Relaxed surfaces of RhNiAl2 (Fm-3m)

Miller indices refer to the conventional cell with roughly a = 5.8 Å. A slab's termination, or an adsorbate's site, needn't be the most stable one. Unless it was free, the lattice is the bulk crystal's, which may come from another functional.

A (110) slab (8 Al, 4 Ni and 4 Rh atoms), relaxed in RPBE:
16
Lattice="4.214 0 0 0 5.9594 0 0 0 20.6609" pbc="T T F"
Al 2.107 1.508 7.084
Al 2.107 4.451 7.084
Rh 0 0 7.24
Ni 0 2.98 7.289
Al 0 1.479 9.248
Al 0 4.48 9.248
Ni 2.107 0 9.321
Rh 2.107 2.98 9.33
Rh 0 0 11.331
Ni 0 2.98 11.34
Al 2.107 1.5 11.413
Al 2.107 4.459 11.413
Ni 2.107 0 13.372
Rh 2.107 2.98 13.421
Al 0 1.472 13.577
Al 0 4.488 13.577

A (110) slab with H added as an adsorbate (16 Al, 1 H, 8 Ni and 8 Rh atoms), relaxed in RPBE with the first 16 atoms held:
33
Lattice="4.214 5.9594 0 -4.214 5.9594 0 0 0 20.6609" pbc="T T F"
Al -2.107 4.451 5.834
Al 2.107 4.451 5.834
Al -2.107 7.468 5.834
Al 2.107 7.468 5.834
Rh 0 0 5.99
Ni 0 2.98 6.039
Rh 0 5.959 5.99
Ni 0 8.939 6.039
Al 0 1.479 7.998
Al 0 4.48 7.998
Al 0 7.439 7.998
Al 0 10.44 7.998
Rh -2.107 2.98 8.08
Rh 2.107 2.98 8.08
Ni -2.107 5.959 8.071
Ni 2.107 5.959 8.071
Ni -0.005 2.984 10.086
Al -2.109 4.462 10.128
Rh -0.002 5.954 10.083
Rh 4.213 5.957 10.091
Ni 0.002 8.941 10.089
Al 2.105 4.454 10.156
Al -2.108 7.454 10.159
Al 2.105 7.472 10.166
Ni -2.126 5.91 12.143
Ni 2.096 5.984 12.109
Rh -2.133 3.074 12.202
Rh -2.118 8.912 12.167
Al -0.027 1.486 12.306
Al 0.059 4.491 12.276
Al 0.006 7.444 12.297
Al -0.076 10.45 12.286
H -1.751 4.607 13.173

A (110) slab with H added as an adsorbate (16 Al, 1 H, 8 Ni and 8 Rh atoms), relaxed in RPBE with the first 16 atoms held:
33
Lattice="4.214 5.9594 0 -4.214 5.9594 0 0 0 20.6609" pbc="T T F"
Al -2.107 4.451 5.834
Al 2.107 4.451 5.834
Al -2.107 7.468 5.834
Al 2.107 7.468 5.834
Rh 0 0 5.99
Ni 0 2.98 6.039
Rh 0 5.959 5.99
Ni 0 8.939 6.039
Al 0 1.479 7.998
Al 0 4.48 7.998
Al 0 7.439 7.998
Al 0 10.44 7.998
Rh -2.107 2.98 8.08
Rh 2.107 2.98 8.08
Ni -2.107 5.959 8.071
Ni 2.107 5.959 8.071
Ni -0.012 2.978 10.087
Rh -4.19 5.959 10.11
Rh -0.004 5.959 10.069
Ni -0.012 8.941 10.087
Al -2.104 4.45 10.153
Al 2.103 4.464 10.151
Al -2.104 7.468 10.153
Al 2.103 7.455 10.151
Ni -2.159 5.959 12.143
Ni 2.07 5.959 12.103
Rh 2.057 2.995 12.158
Rh 2.057 8.924 12.158
Al -0.058 1.482 12.309
Al -0.038 4.497 12.286
Al -0.038 7.422 12.286
Al -0.058 10.437 12.309
H -1.195 5.959 13.371

A (110) slab with H added as an adsorbate (16 Al, 1 H, 8 Ni and 8 Rh atoms), relaxed in RPBE with the first 16 atoms held:
33
Lattice="4.214 5.9594 0 -4.214 5.9594 0 0 0 20.6609" pbc="T T F"
Al -2.107 4.451 5.834
Al 2.107 4.451 5.834
Al -2.107 7.468 5.834
Al 2.107 7.468 5.834
Rh 0 0 5.99
Ni 0 2.98 6.039
Rh 0 5.959 5.99
Ni 0 8.939 6.039
Al 0 1.479 7.998
Al 0 4.48 7.998
Al 0 7.439 7.998
Al 0 10.44 7.998
Rh -2.107 2.98 8.08
Rh 2.107 2.98 8.08
Ni -2.107 5.959 8.071
Ni 2.107 5.959 8.071
Ni -0.016 2.98 10.071
Al 2.097 4.454 10.147
Rh -0.015 5.958 10.084
Rh 4.199 5.961 10.084
Al -2.117 7.465 10.147
Ni 0.028 8.939 10.105
Al -2.116 4.476 10.151
Al 2.098 7.443 10.151
Rh 2.081 2.98 12.147
Ni 2.075 5.935 12.11
Ni -2.139 5.984 12.11
Rh 2.056 8.939 12.195
Al -0.026 1.493 12.29
Al -0.026 4.466 12.29
Al -0.035 7.435 12.317
Al -0.035 10.443 12.317
H -1.298 2.98 13.587
